Relaxed structures: amorphous SiO2/HfO2 with an oxide layer of 75% W and 25% Ta

Each slab has the added oxide between SiO2 below and HfO2 above. Learned potentials melted, quenched and relaxed it. DFT then relaxed only its middle, for up to 12 steps.

A slab (Hf24O119Si24Ta2W6), relaxed in r2SCAN:
175
Lattice="10.5 0 0 0 10.5 0 0 0 31" pbc="T T F"
O 0.204 5.249 5.471
O 2.096 7.242 5.604
O 9.776 2.42 5.726
O 10 7.893 5.827
O 7.37 8.236 5.809
O 7.091 1.838 5.872
O 4.869 7.239 5.94
O 8.949 10.359 5.935
Si 0.604 6.722 6.092
Si 10.411 3.842 6.308
Si 8.625 1.405 6.358
Si 3.409 7.758 6.449
Si 8.78 8.806 6.408
O 4.255 3.054 6.476
O 3.461 9.398 6.474
Si 6.324 7.329 6.662
Si 5.748 2.313 6.759
O 1.421 3.504 6.891
O 7.015 5.874 6.851
O 9.135 4.276 7.221
O 5.224 0.851 7.28
Si 2.862 2.906 7.398
Si 3.783 0.12 7.505
O 2.651 1.291 7.467
O 6.499 3.457 7.631
Si 7.624 4.631 7.675
O 0.657 6.54 7.709
O 3.221 7.095 7.927
O 8.755 1.414 8.001
O 6.136 8.044 8.126
O 8.639 8.682 8.056
Si 1.826 6.92 8.751
O 3.176 3.6 8.856
Si 7.291 8.768 9.016
O 3.758 9.966 8.966
O 7.843 4.937 9.239
O 7.026 10.352 9.264
Si 8.135 1.025 9.463
O 1.656 8.39 9.505
O 1.902 5.746 9.826
O 7.375 2.35 9.932
Si 2.813 9.363 10.133
Si 2.654 4.371 10.185
Si 7.669 3.859 10.426
O 7.317 8.043 10.429
O 9.14 0.566 10.705
O 2.442 0.242 10.935
O 1.633 3.446 11.047
O 3.94 4.734 11.086
O 3.581 8.441 11.248
O 4.449 2.202 11.339
O 9.029 3.843 11.292
O 6.411 4.179 11.357
Si 4.957 3.699 11.808
Si 3.434 1.076 11.944
Si 7.248 8.173 12.038
Si 8.822 0.383 12.322
O 8.053 6.879 12.534
O 7.781 9.652 12.472
Si 4.313 8.865 12.63
Si 1.581 3.178 12.653
O 5.739 8.134 12.668
O 4.4 10.484 12.662
Si 9.047 3.26 12.81
O 8.264 1.826 12.854
O 2.42 1.809 12.971
O 0.088 2.973 13.184
O 10.034 0.008 13.37
O 4.947 3.799 13.419
O 2.356 4.378 13.405
O 8.416 4.449 13.706
O 10.014 7.936 13.712
W 9.097 6.21 14.024
O 3.433 8.515 14.002
O 0.158 5.635 14.406
Si 10.145 9.313 14.474
Ta 3.67 4.202 14.776
O 1.12 9.466 15.266
O 8.234 6.814 15.445
O 4.377 5.744 15.534
O 3.671 2.562 15.659
W 2.92 9.17 15.675
O 9.005 9.319 15.676
O 4.095 10.496 15.675
O 1.936 4.392 15.93
O 7.019 4.005 16.14
O 3.43 7.82 16.643
O 6.223 7.84 16.834
W 7.972 8.255 16.891
Hf 3.77 1.396 17.25
O 5.667 1.885 17.452
Hf 4.804 6.356 17.478
O 4.65 4.303 17.581
W 1.478 4.38 17.618
O 10.281 4.564 17.569
W 6.36 3.598 17.655
O 2.665 10.092 17.662
O 8.725 7.025 17.885
O 2.274 2.688 18.07
O 2.454 5.874 18.097
O 7.936 9.551 18.166
O 8.039 2.718 18.378
O 6.603 5.557 18.424
O 4.29 7.218 19.383
O 3.895 1.078 19.526
Hf 2.56 9.779 19.703
O 6.203 3.414 19.775
O 1.198 4.342 19.847
Hf 7.996 6.333 19.814
O 1.351 0.864 19.884
O 9.057 0.858 19.907
O 1.613 7.953 19.889
O 6.777 8.025 19.902
O 9.234 8.148 19.902
O 6.714 0.813 19.96
O 3.714 4.333 20.042
W 7.922 2.486 20.174
Hf 2.614 2.628 20.223
O 8.624 4.332 20.166
Hf 2.674 6.109 20.177
Ta 7.975 9.634 20.236
O 4.141 9.515 21.035
Hf 5.276 7.75 21.231
Hf 5.211 0.816 21.277
Hf 0.137 7.94 21.35
Hf 0.04 0.842 21.403
Hf 5.23 4.303 21.364
Hf 10.353 4.434 21.377
O 9.416 6.238 21.406
O 6.631 5.986 21.516
O 9.341 2.577 21.55
O 4.117 2.489 21.673
O 4.088 6.164 21.698
O 9.307 9.678 21.714
O 1.344 2.608 21.825
O 6.753 2.561 21.843
O 1.361 6.115 21.8
O 6.642 9.607 21.789
O 1.394 9.665 21.785
O 0.255 0.849 23.459
O 5.504 0.848 23.46
O 0.255 4.347 23.456
O 5.504 4.348 23.461
O 5.505 7.847 23.458
O 0.254 7.854 23.458
O 8.033 0.846 23.658
O 2.783 0.852 23.653
O 8.031 4.345 23.655
O 2.783 4.351 23.655
O 8.032 7.849 23.656
O 2.782 7.853 23.65
Hf 1.669 2.601 23.941
Hf 6.917 2.595 23.945
Hf 1.669 6.103 23.938
Hf 6.918 6.097 23.943
Hf 1.666 9.602 23.939
Hf 6.918 9.598 23.944
Hf 4.252 0.849 25.045
Hf 9.506 0.847 25.047
Hf 4.254 4.35 25.046
Hf 9.505 4.346 25.042
Hf 9.505 7.85 25.044
Hf 4.252 7.851 25.041
O 0.3 2.601 25.414
O 5.549 2.598 25.418
O 0.301 6.102 25.412
O 5.551 6.102 25.418
O 0.296 9.602 25.414
O 5.543 9.598 25.412
O 3.107 2.602 25.47
O 8.358 2.598 25.472
O 3.108 6.103 25.465
O 8.36 6.097 25.467
O 3.102 9.602 25.469
O 8.354 9.598 25.477

A slab (Hf24O119Si24Ta2W6), relaxed in r2SCAN:
175
Lattice="10.5 0 0 0 10.5 0 0 0 30" pbc="T T F"
O 7.592 0.254 5.073
O 5.003 0.852 5.064
O 8.409 8.034 5.078
O 2.281 0.068 5.35
O 10.147 10.115 5.299
O 4.732 4.597 5.513
O 7.334 5.437 5.451
O 6.743 2.852 5.619
Si 8.635 9.6 5.601
Si 6.46 1.243 5.734
O 3.147 2.494 5.817
O 2.041 4.934 5.787
Si 3.574 0.929 5.862
O 9.927 5.965 5.884
Si 8.407 6.592 5.909
Si 6.264 4.363 6.069
Si 3.355 4.049 6.202
Si 0.918 10.482 6.248
Si 0.693 5.272 6.655
O 0.814 1.424 6.97
O 8.428 9.501 7.21
O 3.861 0.274 7.338
O 6.341 0.931 7.326
O 0.218 3.897 7.319
O 7.872 6.981 7.401
O 5.873 8.886 7.517
O 0.94 9.397 7.452
O 6.105 4.55 7.7
O 3.555 4.084 7.827
O 1.153 6.205 7.882
Si 7.405 8.448 7.906
Si 5.293 10.36 7.978
Si 0.314 2.493 8.06
O 9.287 2.164 8.454
Si 4.897 4.13 8.741
Si 1.641 8.797 8.789
O 2.888 7.692 8.875
Si 0.386 6.503 9.315
O 1.227 2.496 9.435
O 0.301 8.101 9.396
O 5.228 0.172 9.542
O 9.441 5.84 9.515
O 7.635 8.642 9.487
O 5.19 2.837 9.672
O 4.477 5.398 9.661
O 5.233 7.82 9.79
O 2.151 9.946 9.787
Si 8.631 2.466 9.936
Si 3.937 6.907 9.889
O 7.424 1.441 10.125
O 7.957 3.937 10.181
Si 5.831 1.476 10.31
O 1.23 6.073 10.613
Si 6.618 8 10.562
Si 8.391 5.415 10.671
O 7.199 6.506 10.839
Si 0.906 2.25 11.033
O 9.78 2.259 11.075
O 3.435 6.934 11.445
Si 2.176 9.922 11.415
O 1.491 0.879 11.682
Si 1.862 6.941 11.843
O 6.294 9.026 11.752
O 5.518 1.133 11.861
O 1.503 3.455 11.996
O 1.447 8.531 11.957
O 3.671 9.839 12.005
O 8.962 5.374 12.207
Si 5.23 10.099 12.362
O 1.47 6.007 13.117
O 6.557 5.602 13.439
Si 8.095 6.072 13.397
O 8.249 7.738 13.412
W 1.694 4.195 13.734
O 3.536 4.466 13.811
O 5.453 9.892 13.944
O 0.392 0.365 14.075
O 0.074 3.43 14.292
O 2.245 2.466 14.489
O 4.446 7.418 14.584
O 6.965 1.795 14.745
Hf 5.022 5.46 14.692
O 8.72 6.009 14.933
W 0.647 1.681 15.111
O 8.35 9.793 15.135
W 8.357 7.854 15.342
O 3.199 9.828 15.367
W 4.754 8.975 15.46
O 1.557 5.083 15.558
W 7.741 0.85 15.919
O 6.712 7.755 15.903
O 9.376 1.693 15.965
O 6.122 4.602 16.057
O 5.988 10.296 16.371
O 1.369 0.989 16.601
O 3.866 5.481 16.589
O 1.87 7.741 16.576
O 9.484 7.805 16.743
W 2.078 6.046 17.019
O 4.378 8.392 17.16
Hf 2.297 9.771 17.302
O 5.942 2.371 17.38
Ta 5.337 4.307 17.763
O 7.774 0.726 17.878
O 3.699 0.701 17.962
Ta 5.532 0.683 18.136
O 0.616 5.783 18.102
O 3.77 3.496 18.348
O 0.552 9.711 18.413
O 5.571 6.049 18.688
O 2.922 6.23 18.792
Hf 9.687 7.279 18.776
O 8.324 5.975 18.877
Hf 9.467 0.255 19.127
O 2.889 9.045 19.059
O 8.562 8.98 19.12
O 5.726 9.451 19.171
Hf 4.417 7.671 19.292
O 1.56 2.175 19.403
O 6.388 3.917 19.424
O 9.196 2.249 19.641
O 5.482 1.548 19.912
Hf 3.425 2.312 19.954
Hf 7.036 5.756 20.338
O 0.584 7.511 20.251
Hf 7.317 2.424 20.468
Hf 1.781 5.802 20.498
Hf 7.116 9.001 20.591
Hf 1.634 9.391 20.562
O 0.364 4.463 20.732
O 0.136 0.291 20.79
Hf 0.338 2.541 20.827
O 5.791 7.434 20.751
O 7.94 0.416 20.886
O 2.978 0.479 21.018
O 3.104 4.027 20.988
O 3.062 7.505 21.027
O 8.109 4.112 21.145
O 8.291 7.404 21.055
O 1.759 2.266 22.646
O 1.756 5.77 22.65
O 1.754 9.261 22.646
O 7.008 2.269 22.657
O 7.003 5.772 22.663
O 7.002 9.265 22.659
O 4.288 2.265 22.847
O 4.286 5.765 22.844
O 9.535 2.267 22.851
O 9.532 5.767 22.851
O 4.283 9.263 22.852
O 9.531 9.263 22.855
Hf 3.174 0.514 23.129
Hf 8.422 0.515 23.14
Hf 3.172 4.015 23.128
Hf 8.42 4.016 23.143
Hf 3.169 7.513 23.131
Hf 8.416 7.515 23.145
Hf 0.512 2.263 24.234
Hf 5.757 2.264 24.241
Hf 0.507 5.764 24.236
Hf 5.752 5.764 24.244
Hf 0.511 9.261 24.236
Hf 5.756 9.263 24.244
O 1.805 0.511 24.6
O 7.052 0.517 24.612
O 1.805 4.011 24.603
O 7.052 4.012 24.618
O 1.805 7.517 24.61
O 7.052 7.519 24.623
O 4.61 0.516 24.663
O 9.865 0.515 24.663
O 4.609 4.017 24.66
O 9.864 4.017 24.665
O 4.609 7.511 24.663
O 9.863 7.512 24.667

A slab (Hf24O119Si24Ta2W6), relaxed in r2SCAN:
175
Lattice="10.5 0 0 0 10.5 0 0 0 31" pbc="T T F"
O 1.678 7.81 5.359
O 2.26 10.498 5.592
O 1.025 2.388 5.802
O 9.948 6.637 5.824
O 1.518 5.007 5.857
O 4.038 8.484 6.011
O 7.526 5.428 6.13
Si 1.042 6.544 6.141
Si 2.509 8.99 6.117
Si 2.102 1.363 6.467
O 3.497 2.172 6.457
O 5.747 3.474 6.532
O 5.216 6.1 6.492
O 5.687 0.768 6.617
Si 0.705 3.779 6.577
O 9.637 4.157 6.55
Si 9.001 5.64 6.679
Si 6.244 4.941 6.978
Si 4.938 7.596 7.02
Si 4.978 2.168 7.072
O 6.199 8.6 7.292
O 1.365 6.654 7.74
O 2.074 9.091 7.67
Si 6.011 10.142 7.758
O 1.629 1.094 8.016
O 0.963 3.523 8.179
O 8.922 6.267 8.171
O 7.383 0.137 8.426
O 4.189 7.248 8.388
O 9.574 1.588 8.475
O 6.573 4.87 8.585
O 4.911 2.234 8.715
Si 1.471 7.997 8.665
Si 0.591 2.062 8.819
O 4.709 10.22 8.784
O 10.448 8.305 9.092
Si 8.236 1.189 9.294
Si 9.481 7.053 9.462
O 7.483 2.568 9.621
Si 4.61 1.005 9.759
Si 6.96 4.06 9.96
Si 3.901 7.402 9.964
O 2.353 7.885 10.013
O 0.629 2.112 10.423
O 10.347 5.998 10.372
O 8.294 7.663 10.396
O 8.747 0.269 10.529
O 3.224 1.062 10.604
O 4.003 5.96 10.645
O 4.888 8.412 10.748
O 8.167 4.738 10.774
O 5.782 0.969 10.891
O 5.743 4.063 11.033
O 3.203 3.55 11.203
Si 4.319 4.664 11.513
Si 9.5 5.23 11.537
Si 3.079 2.088 11.883
O 0.469 9.597 11.887
Si 9.485 10.347 11.877
Si 0.294 2.428 11.978
Si 8.163 7.687 12.029
O 10.329 3.968 12.127
Si 5.296 8.371 12.329
Si 5.617 0.892 12.511
O 6.636 7.468 12.467
O 9.736 1.323 12.581
O 9.081 6.441 12.571
O 8.589 9.178 12.578
O 1.697 2.091 12.713
O 4.31 1.769 12.884
O 5.571 9.847 12.904
O 4.17 4.968 13.113
O 4.079 7.717 13.101
O 6.902 1.533 13.263
W 1.285 9.012 13.502
O 2.649 9.988 13.692
O 1.766 7.307 13.855
O 8.435 3.807 14.044
Ta 3.587 6.298 14.34
W 7.758 2.387 14.675
O 0.153 9.529 14.767
O 5.091 6.614 15.325
O 9.057 1.4 15.448
O 4.441 0.741 15.672
O 2.613 5.507 15.758
O 6.555 2.92 15.855
O 9.599 5.508 16.146
O 1.752 0.775 16.433
Hf 10.255 0.08 16.531
O 3.635 8.191 16.877
W 3.439 1.158 16.985
O 3.119 2.941 17.049
O 8.722 9.456 17.069
O 7.011 5.676 17.227
Hf 5.166 6.869 17.348
O 0.644 3.822 17.62
Hf 2.47 4.748 17.629
O 4.561 4.977 17.629
W 8.794 5.399 17.63
O 0.963 9.193 17.567
O 8.305 3.549 17.878
Hf 6.123 3.657 17.854
O 9.917 1.32 18.159
O 5.161 1.912 18.173
O 1.772 6.68 18.21
W 2.388 8.39 18.232
O 9.051 7.087 18.314
O 3.526 10.379 18.416
O 6.345 8.045 18.456
Ta 8.128 8.765 18.726
W 10.313 2.875 18.967
O 4.146 7.175 19.227
O 7.071 10.435 19.204
O 9.778 4.854 19.397
O 6.25 4.317 19.681
Hf 5.016 0.659 19.841
O 9.477 9.692 19.78
O 1.282 2.51 19.868
O 2.676 4.798 19.876
O 2.214 8.556 20.037
O 9.207 2.629 20.491
Hf 8.29 0.781 20.561
Hf 5.687 7.764 20.64
O 7.765 7.779 20.593
Hf 2.663 6.671 20.726
O 3.778 1.778 20.843
O 6.52 1.732 20.934
O 5.054 9.528 20.951
O 0.295 6.841 21.241
Hf 2.691 3.299 21.398
Hf 9.762 5.118 21.38
Hf 6.222 3.616 21.499
Hf 9.842 8.661 21.565
O 4.292 6.858 21.723
O 4.38 4.232 21.97
O 0.95 4.34 21.976
O 7.865 4.702 21.976
O 0.723 9.818 22.018
O 8.199 10.036 22.01
O 2.652 3.208 23.636
O 6.154 3.209 23.637
O 9.654 3.21 23.639
O 2.654 8.459 23.625
O 6.151 8.461 23.625
O 9.654 8.464 23.623
O 2.653 0.485 23.819
O 6.153 0.485 23.823
O 9.653 0.49 23.821
O 2.654 5.732 23.83
O 6.154 5.733 23.829
O 9.654 5.735 23.819
Hf 0.903 4.618 24.12
Hf 4.403 4.619 24.121
Hf 7.904 4.618 24.121
Hf 0.902 9.87 24.107
Hf 4.402 9.869 24.105
Hf 7.903 9.872 24.106
Hf 2.653 1.951 25.215
Hf 6.153 1.951 25.217
Hf 9.654 1.952 25.219
Hf 2.654 7.207 25.212
Hf 6.154 7.208 25.211
Hf 9.654 7.206 25.206
O 0.903 0.802 25.637
O 4.402 0.802 25.635
O 7.903 0.802 25.639
O 0.904 3.244 25.592
O 4.402 3.244 25.59
O 7.902 3.244 25.593
O 0.899 6.057 25.641
O 4.404 6.057 25.644
O 7.907 6.058 25.641
O 0.902 8.497 25.577
O 4.401 8.498 25.578
O 7.9 8.497 25.575

A slab (Hf24O119Si24Ta2W6), relaxed in r2SCAN:
175
Lattice="10.5 0 0 0 10.5 0 0 0 31" pbc="T T F"
O 5.72 2.302 5.432
O 0.426 2.668 5.367
O 3.056 2.138 5.489
O 8.345 2.953 5.519
O 6.562 4.777 5.997
Si 6.883 3.196 6.127
Si 9.728 3.36 6.227
Si 4.426 1.811 6.28
Si 1.737 2.535 6.322
O 4.343 6.039 6.322
O 10.031 4.957 6.352
O 3.531 8.483 6.4
O 1.696 6.511 6.5
O 4.562 0.267 6.656
Si 3.181 6.99 6.902
Si 5.746 5.693 7.046
O 1.871 3.975 7.091
Si 0.891 5.282 7.192
O 1.403 1.349 7.399
O 6.633 6.939 7.534
Si 4.098 9.515 7.523
O 4.299 2.592 7.703
O 6.863 2.815 7.722
O 9.836 2.84 7.782
O 9.449 0.381 8.256
Si 0.095 1.511 8.354
O 5.412 4.876 8.408
O 5.341 8.984 8.412
Si 5.512 3.273 8.522
O 3.284 7.019 8.536
O 7.892 8.933 8.584
O 0.522 5.616 8.731
Si 6.588 8.017 8.738
O 2.936 9.624 8.674
Si 8.516 10.18 9.402
Si 2.697 8.23 9.493
O 1.071 8.007 9.633
O 0.525 1.697 9.919
Si 0.238 6.602 9.95
O 5.542 2.636 9.972
O 7.443 0.73 10.099
O 9.109 6.431 10.097
O 6.59 7.256 10.145
O 9.322 9.524 10.646
O 3.624 8.24 10.833
Si 6.288 1.539 10.907
Si 7.683 6.307 10.883
O 6.9 4.898 11.157
O 2.481 0.523 11.305
O 0.972 6.195 11.333
O 5.158 0.507 11.419
Si 1.139 1.44 11.403
O 1.754 2.86 12.013
O 6.72 2.503 12.161
Si 9.731 9.627 12.216
Si 3.78 0.527 12.288
O 10.496 0.608 12.295
O 4.457 4.027 12.277
Si 6.117 4.025 12.312
O 8.019 6.905 12.323
Si 4.022 8.232 12.423
O 0.364 8.498 12.57
Si 1.216 7.102 12.664
O 5.64 8.01 12.736
Si 3.107 3.26 12.915
O 2.825 7.263 13.003
O 8.297 9.3 13.07
O 3.743 9.661 13.121
Si 7.246 7.987 13.225
O 3.709 1.791 13.297
O 6.59 4.666 13.759
O 0.615 6.168 13.814
O 2.556 4.153 14.146
O 7.213 7.248 14.683
Ta 1.325 5.173 15.255
W 6.581 5.565 15.407
O 4.923 5.709 15.632
O 9.815 0.445 15.658
O 10.193 6.058 16.099
O 0.717 3.725 16.379
O 7.172 4.167 16.431
O 2.115 6.292 16.437
O 0.583 8.656 16.693
O 3.969 3.025 16.789
O 7.889 9.314 16.895
W 9.661 9.841 16.946
O 6.999 6.735 17.127
O 3.738 0.254 17.175
W 0.447 6.917 17.552
O 1.673 1.847 18.013
W 3.815 1.77 17.95
O 9.236 2.945 18.023
W 0.593 3.274 18.173
Hf 7.22 3.208 18.3
W 7.431 7.974 18.29
O 9.398 7.979 18.308
O 9.793 0.26 18.444
O 5.747 1.697 18.509
O 10.032 5.589 18.53
O 5.982 8.943 18.616
O 1.97 4.347 18.715
O 6.031 4.757 18.688
O 1.772 7.011 18.785
O 3.526 1.724 19.906
O 7.511 6.75 19.855
O 7.803 1.399 20.082
O 0.034 3.639 20.069
O 4.431 6.722 20.061
O 7.847 9.354 20.107
Hf 6.09 0.125 20.167
O 7.7 4.059 20.228
Hf 2.6 5.644 20.221
O 0.714 1.276 20.411
O 4.204 4.28 20.381
O 0.737 9.258 20.377
O 4.174 9.688 20.354
Ta 5.817 5.373 20.465
Hf 9.396 5.373 20.491
Hf 9.524 0.172 20.561
Hf 2.343 0.122 20.723
O 0.723 6.059 20.858
O 5.779 1.662 21.57
Hf 4.027 2.78 21.736
Hf 4.3 8.127 21.687
Hf 7.667 2.695 21.763
Hf 0.632 2.762 21.803
O 2.65 6.987 21.836
Hf 0.722 7.867 21.812
Hf 7.682 8.091 21.757
O 6.024 6.876 21.918
O 9.273 6.906 21.867
O 2.312 4.129 22.042
O 9.367 1.597 22.07
O 5.988 4.206 22.138
O 6.059 9.49 22.078
O 2.456 1.554 22.185
O 9.387 4.156 22.233
O 9.39 9.413 22.218
O 2.455 9.374 22.284
O 0.675 3.035 23.869
O 4.177 3.035 23.866
O 7.685 3.033 23.869
O 0.674 8.286 23.858
O 4.176 8.287 23.859
O 7.68 8.282 23.861
O 0.674 0.313 24.053
O 4.179 0.313 24.055
O 7.678 0.31 24.05
O 0.673 5.56 24.061
O 4.174 5.559 24.062
O 7.677 5.559 24.062
Hf 2.424 9.699 24.339
Hf 5.927 9.696 24.343
Hf 9.426 9.693 24.339
Hf 2.422 4.446 24.352
Hf 5.925 4.447 24.353
Hf 9.425 4.442 24.356
Hf 0.674 1.778 25.449
Hf 4.178 1.782 25.448
Hf 7.678 1.775 25.448
Hf 0.673 7.034 25.445
Hf 4.173 7.035 25.445
Hf 7.676 7.032 25.448
O 2.427 3.073 25.823
O 5.925 3.074 25.823
O 9.426 3.07 25.831
O 2.422 8.326 25.811
O 5.921 8.328 25.817
O 9.425 8.325 25.817
O 2.425 0.632 25.868
O 5.93 0.631 25.871
O 9.424 0.626 25.869
O 2.422 5.885 25.876
O 5.925 5.887 25.875
O 9.423 5.883 25.878

A slab (Hf24O119Si24Ta2W6), relaxed in r2SCAN:
175
Lattice="10.5 0 0 0 10.5 0 0 0 31" pbc="T T F"
O 8.34 2.939 5.428
O 9.342 5.638 5.667
O 2.795 9.296 5.858
O 4.373 0.968 6.016
O 0.444 3.66 6.026
O 0.24 7.899 5.991
Si 9.357 4.074 6.114
O 2.63 5.498 6.132
O 7.881 7.636 6.388
O 5.598 9.187 6.438
Si 9.432 7.019 6.535
O 2.979 3.093 6.632
O 5.832 3.13 6.556
Si 4.148 9.952 6.563
O 5.072 6.774 6.725
Si 1.552 8.604 6.731
Si 7.42 2.819 6.836
Si 1.805 4.212 6.757
Si 4.413 2.364 6.864
Si 6.339 7.835 7.002
Si 3.541 6.37 7.18
O 8.438 3.956 7.512
O 2.469 7.542 7.595
O 0.802 9.751 7.594
O 7.462 1.465 7.769
O 9.897 6.681 8.075
O 1.189 4.68 8.214
O 3.784 10.035 8.156
O 4.423 2.023 8.452
O 3.766 5.393 8.455
O 6.7 7.83 8.58
Si 0.62 0.262 8.833
O 9.77 1.144 8.82
O 1.883 1.278 8.834
Si 3.447 0.871 9.017
Si 0.252 5.694 9.075
Si 8.202 1.289 9.224
O 9.799 4.782 10.017
Si 4.343 5.358 9.978
O 5.867 5.874 10.021
O 7.525 0.077 10.131
Si 6.735 7.236 10.056
O 7.975 2.572 10.183
O 1.042 6.611 10.165
O 0.898 9.903 10.21
O 8.197 6.743 10.435
O 3.869 0.557 10.469
O 4.231 3.854 10.577
O 3.664 6.375 11.082
O 6.362 8.407 11.105
Si 8.926 5.522 11.169
Si 6.857 9.902 11.505
Si 7.699 2.923 11.746
Si 0.816 6.735 11.775
Si 1.213 9.8 11.807
Si 3.997 0.54 12.047
O 8.058 4.472 11.98
O 6.143 2.858 12.106
Si 4.618 3.339 12.096
O 5.552 0.093 12.186
O 9.857 6.276 12.242
O 1.095 8.243 12.239
O 2.672 10.185 12.445
O 0.068 0.211 12.468
O 3.778 2.052 12.588
O 1.753 5.706 12.64
Si 3.373 5.925 12.615
O 8.582 1.965 12.704
O 8.027 9.929 12.658
O 4.234 4.63 13.001
Si 9.147 0.511 13.165
O 3.472 7.007 13.822
O 5.244 9.112 14.314
O 0.773 2.521 14.582
O 9.512 0.482 14.764
O 0.276 7.279 14.941
O 5.339 3.49 15.128
W 2.061 6.956 15.101
O 7.725 8.102 15.344
W 6.25 9.109 15.687
W 0.061 1.68 15.862
O 2.112 5.415 15.96
O 6.822 0.271 16.151
O 8.337 5.275 16.221
O 2.558 8.151 16.193
Hf 9.189 6.998 16.251
O 8.837 2.381 16.388
O 3.969 0.198 16.568
O 1.3 0.554 16.606
O 5.167 5.85 16.594
W 5.116 4.056 16.715
O 3.393 3.562 17.108
O 5.406 8.391 17.08
O 0.556 3.109 17.206
O 0.055 5.705 17.546
O 6.464 3.12 17.579
Hf 9.174 4.104 17.571
Hf 7.485 1.364 17.712
W 2.82 0.094 17.843
Ta 1.9 4.596 17.96
O 8.937 7.823 17.994
O 9.11 0.241 18.202
O 2.734 6.189 18.413
Hf 4.838 6.959 18.444
O 3.105 8.973 18.585
O 5.13 4.923 18.931
O 3.695 1.121 19.05
O 0.818 7.912 19.026
O 8.646 2.635 19.072
O 6.697 0.258 19.245
O 8.401 5.138 19.153
O 1.304 0.527 19.257
O 6.539 7.505 19.332
Hf 8.222 9.238 19.353
O 2.931 3.785 19.545
O 0.546 4.416 19.541
Hf 10.019 6.375 19.596
Hf 10.041 1.328 19.973
W 2.178 7.787 20.214
O 3.966 7.427 20.282
Ta 4.818 4.032 20.572
O 8.948 7.771 20.563
O 6.258 2.636 20.803
Hf 7.985 3.875 20.827
O 9.259 10.274 20.759
Hf 2.628 0.748 20.874
O 1.291 6.336 20.98
Hf 6.134 0.39 21.229
O 1.144 2.18 21.188
Hf 1.838 4.083 21.179
O 6.311 5.203 21.201
Hf 7.192 7.062 21.19
O 1.88 9.245 21.179
O 6.888 9.112 21.296
O 4.346 10.16 21.253
O 9.106 2.408 21.549
O 3.753 2.464 21.522
O 3.711 5.21 21.532
O 8.979 5.582 21.531
O 2.534 0.524 23.176
O 7.784 0.523 23.166
O 2.534 4.022 23.175
O 7.785 4.022 23.165
O 2.535 7.521 23.177
O 7.786 7.522 23.165
O 5.059 0.518 23.371
O 10.311 0.517 23.367
O 5.059 4.018 23.371
O 10.312 4.019 23.366
O 5.06 7.517 23.369
O 10.313 7.519 23.364
Hf 3.946 2.268 23.663
Hf 9.199 2.268 23.651
Hf 3.946 5.767 23.662
Hf 9.198 5.769 23.65
Hf 3.948 9.267 23.661
Hf 9.199 9.268 23.65
Hf 1.282 0.517 24.759
Hf 6.536 0.517 24.753
Hf 1.281 4.017 24.758
Hf 6.536 4.017 24.752
Hf 1.281 7.517 24.758
Hf 6.535 7.517 24.752
O 2.576 2.271 25.135
O 7.829 2.27 25.123
O 2.576 5.768 25.134
O 7.828 5.77 25.121
O 2.576 9.27 25.132
O 7.828 9.269 25.12
O 0.135 2.268 25.178
O 5.389 2.267 25.184
O 0.134 5.769 25.18
O 5.388 5.768 25.183
O 0.134 9.267 25.18
O 5.388 9.267 25.183
